Relaxed structures: P6/mmm YbSi2(10-11) on F-43m ZnS(110)

2 cells of YbSi2(10-11) on 2 of ZnS(110), with [1-210] along [1-10]; the film is strained by −1.2% and −5.0% in the plane and +6.7% along its normal. The learned potential PET-MAD placed the film on the substrate, for up to three pairs of terminations. DFT then relaxed up to 6 Å on each side of the interface, with the rest of the substrate held and the rest of the film rigid, and the same atoms of each slab alone.

The interface (20 S, 20 Si, 10 Yb and 20 Zn atoms), relaxed in r2SCAN+rVV10:
70
Lattice="3.7975 0 0 0 10.7409 0 0 0 46.08" pbc="T T F"
S 3.796 4.121 7.08
S 3.796 9.491 7.08
Zn 1.896 3.067 7.645
Zn 1.896 8.438 7.645
Zn 0.002 5.366 9.02
Zn 0.002 10.737 9.02
S 1.9 1.343 9.121
S 1.9 6.714 9.121
Zn 1.9 2.696 11.028
S 0.001 4.047 10.978
Zn 1.9 8.066 11.028
S 0.001 9.418 10.978
Zn 0 0 12.898
S 1.899 1.343 12.898
Zn 0 5.37 12.898
S 1.899 6.713 12.898
Zn 1.899 2.685 14.797
S 0 4.028 14.797
Zn 1.899 8.056 14.797
S 0 9.398 14.797
Zn 0 0 16.696
S 1.899 1.343 16.696
Zn 0 5.37 16.696
S 1.899 6.713 16.696
Zn 1.899 2.685 18.595
S 0 4.028 18.595
Zn 1.899 8.056 18.595
S 0 9.398 18.595
Zn 0.019 0.001 20.495
S 1.916 1.341 20.498
Zn 3.774 5.377 20.491
S 1.877 6.715 20.5
Zn 1.853 2.67 22.411
S 3.765 4.013 22.379
Zn 1.936 8.039 22.42
S 0.024 9.384 22.389
S 1.645 1.365 24.311
Zn 0.263 5.303 24.262
S 2.138 6.727 24.318
Zn 3.516 10.687 24.266
Si 0.792 4.133 26.375
Si 2.93 9.509 26.371
Yb 2.796 1.805 26.79
Yb 0.917 7.172 26.766
Si 2.707 4.733 27.584
Si 1.015 10.103 27.58
Si 0.927 1.178 29.024
Si 2.789 6.558 29.014
Yb 0.868 4.066 29.717
Yb 2.851 9.437 29.716
Si 2.824 1.603 30.279
Si 0.893 6.973 30.276
Si 2.808 3.366 31.804
Si 0.909 8.736 31.804
Yb 0.91 0.926 32.411
Yb 2.809 6.296 32.411
Si 0.911 3.871 33.024
Si 2.809 9.242 33.024
Si 2.811 0.196 34.647
Si 0.912 5.566 34.647
Yb 2.813 3.092 35.264
Yb 0.914 8.462 35.264
Si 0.912 0.652 35.895
Si 2.811 6.022 35.895
Si 0.914 2.3 37.528
Si 2.813 7.67 37.528
Yb 0.915 5.218 38.109
Yb 2.813 10.588 38.109
Si 2.814 2.845 38.726
Si 0.915 8.216 38.726

The strained slab of P6/mmm YbSi2(10-11) alone (20 Si and 10 Yb atoms), relaxed in r2SCAN+rVV10:
30
Lattice="3.7975 0 0 0 10.7409 0 0 0 25.92" pbc="T T F"
Si 0.904 3.753 6.956
Si 2.803 9.124 6.956
Yb 2.803 1.606 7.674
Yb 0.904 6.976 7.674
Si 2.803 4.701 7.852
Si 0.904 10.071 7.852
Si 0.904 0.729 9.735
Si 2.802 6.099 9.735
Yb 0.904 3.807 10.221
Yb 2.802 9.178 10.221
Si 2.802 1.464 10.791
Si 0.904 6.834 10.791
Si 2.802 3.182 12.347
Si 0.903 8.553 12.347
Yb 0.904 0.742 12.955
Yb 2.803 6.113 12.955
Si 0.904 3.687 13.568
Si 2.803 9.058 13.568
Si 2.805 0.012 15.191
Si 0.906 5.383 15.191
Yb 2.807 2.908 15.808
Yb 0.908 8.278 15.808
Si 0.906 0.468 16.438
Si 2.805 5.839 16.438
Si 0.908 2.116 18.072
Si 2.807 7.486 18.072
Yb 0.908 5.034 18.653
Yb 2.807 10.404 18.653
Si 2.808 2.661 19.27
Si 0.909 8.032 19.27
